Relaxed surfaces of ZrSnO4 (P2/c)

Miller indices refer to the conventional cell with roughly a = 4.8 Å, b = 5.7 Å, c = 5.3 Å, beta = 90.5°. A slab's termination, or an adsorbate's site, needn't be the most stable one. Unless it was free, the lattice is the bulk crystal's, which may come from another functional.

A (11-1) slab with H added as an adsorbate (1 H, 24 O, 6 Sn and 6 Zr atoms, net moment 1 μB), relaxed in r2SCAN with the first 12 atoms held:
37
Lattice="7.2657 0 0 -3.375 6.7271 0 0 0 23.5093" pbc="T T F"
O -0.41 4.875 6.315
O 2.361 4.621 6.629
O 4.598 2.667 6.654
O 0.661 2.233 7.158
Sn 2.715 2.79 7.248
Zr 0.991 5.877 7.303
O 2.734 0.694 7.397
Zr -1.075 3.467 7.485
Sn 0.796 0.3 7.875
O 6.028 0.365 8.123
O -2.406 5.082 8.313
O 0.446 4.781 8.842
O 2.937 3.056 9.24
O 5.749 2.858 9.551
O 0.793 0.859 9.812
Sn 5.994 0.952 10.163
Zr 4.396 4.362 10.214
O 3.998 0.454 10.362
O 2.76 5.618 10.622
Zr 2.407 1.747 10.772
Sn 0.722 5.121 10.834
O -1.329 5.23 11.32
O 0.998 3.217 11.411
O 3.836 3.028 11.733
O 6.293 1.287 12.162
O 1.895 1.075 12.619
O 0.847 5.592 12.883
Zr 0.455 2.521 13.344
Sn -1.261 5.85 13.373
O 3.893 5.237 13.644
Zr 5.774 0.097 13.677
Sn 4.116 3.211 13.698
O -1.17 3.715 13.813
O 4.373 1.373 14.37
O -0.044 1.129 14.612
O 2.188 3.166 14.566
H 2.252 2.445 15.213

A (11-1) slab with H added as an adsorbate (1 H, 24 O, 6 Sn and 6 Zr atoms, net moment 1 μB), relaxed in r2SCAN with the first 12 atoms held:
37
Lattice="7.2657 0 0 -3.375 6.7271 0 0 0 23.5093" pbc="T T F"
O -0.41 4.875 6.315
O 2.361 4.621 6.629
O 4.598 2.667 6.654
O 0.661 2.233 7.158
Sn 2.715 2.79 7.248
Zr 0.991 5.877 7.303
O 2.734 0.694 7.397
Zr -1.075 3.467 7.485
Sn 0.796 0.3 7.875
O 6.028 0.365 8.123
O -2.406 5.082 8.313
O 0.446 4.781 8.842
O 2.926 3.066 9.25
O 5.751 2.872 9.531
O 0.789 0.858 9.81
Sn 5.978 0.969 10.147
Zr 4.409 4.365 10.224
O 3.985 0.456 10.335
O 2.761 5.627 10.682
Zr 2.386 1.753 10.788
Sn 0.72 5.116 10.824
O -1.304 5.208 11.324
O 1.029 3.238 11.479
O 3.898 2.972 11.713
O 6.328 1.32 12.113
O 1.919 1.055 12.65
O 0.842 5.707 12.861
Sn -1.193 5.84 13.398
Zr 0.583 2.555 13.481
O 4.007 5.285 13.451
Zr 2.569 6.71 13.48
Sn 4.066 3.243 13.669
O -1.192 3.689 13.874
O 2.214 3.313 14.35
O 4.459 1.375 14.525
O -0.147 1.1 14.629
H 5.021 1.59 15.285

A (11-1) slab with H added as an adsorbate (1 H, 24 O, 6 Sn and 6 Zr atoms, net moment 1 μB), relaxed in r2SCAN with the first 12 atoms held:
37
Lattice="7.2657 0 0 -3.375 6.7271 0 0 0 23.5093" pbc="T T F"
O -0.41 4.875 6.315
O 2.361 4.621 6.629
O 4.598 2.667 6.654
O 0.661 2.233 7.158
Sn 2.715 2.79 7.248
Zr 0.991 5.877 7.303
O 2.734 0.694 7.397
Zr -1.075 3.467 7.485
Sn 0.796 0.3 7.875
O 6.028 0.365 8.123
O -2.406 5.082 8.313
O 0.446 4.781 8.842
O 2.927 3.052 9.25
O 5.748 2.863 9.54
O 0.804 0.868 9.809
Sn 6.007 0.965 10.166
Zr 4.399 4.358 10.234
O 4.002 0.469 10.37
O 2.752 5.62 10.635
Zr 2.408 1.749 10.791
Sn 0.707 5.136 10.808
O -1.323 5.233 11.327
O 1.007 3.244 11.428
O 3.851 3.024 11.744
O 6.323 1.284 12.151
O 1.825 1.073 12.637
O 0.834 5.608 12.853
Zr 0.609 2.684 13.382
Sn -1.266 5.855 13.407
Zr 5.744 0.061 13.552
O 3.952 5.319 13.626
Sn 4.075 3.221 13.739
O -1.169 3.712 13.857
O 2.175 3.324 14.348
O 4.488 1.372 14.369
O -0.051 1.156 14.773
H -0.477 1.579 15.526

A (11-1) slab (24 O, 6 Sn and 6 Zr atoms), relaxed in r2SCAN with the first 12 atoms held:
36
Lattice="7.2657 0 0 -3.375 6.7271 0 0 0 23.5093" pbc="T T F"
O -0.41 4.875 6.315
O 2.361 4.621 6.629
O 4.598 2.667 6.654
O 0.661 2.233 7.158
Sn 2.715 2.79 7.248
Zr 0.991 5.877 7.303
O 2.734 0.694 7.397
Zr -1.075 3.467 7.485
Sn 0.796 0.3 7.875
O 6.028 0.365 8.123
O -2.406 5.082 8.313
O 0.446 4.781 8.842
O 2.904 3.036 9.252
O 5.727 2.849 9.524
O 0.798 0.883 9.818
Sn 5.994 0.967 10.19
Zr 4.359 4.319 10.181
O 3.985 0.476 10.381
O 2.755 5.62 10.628
Zr 2.381 1.778 10.829
Sn 0.746 5.13 10.82
O -1.323 5.213 11.192
O 1.013 3.247 11.486
O 3.837 3.06 11.757
O 6.295 1.315 12.168
O 1.881 1.014 12.696
O 0.713 5.731 12.885
Sn -1.321 5.796 13.135
Zr 0.55 2.63 13.526
O 4.007 5.403 13.611
Zr 5.75 0.219 13.706
Sn 4.026 3.307 13.761
O -1.186 3.864 13.851
O 4.379 1.476 14.38
O 2.143 3.431 14.355
O -0.115 1.222 14.695
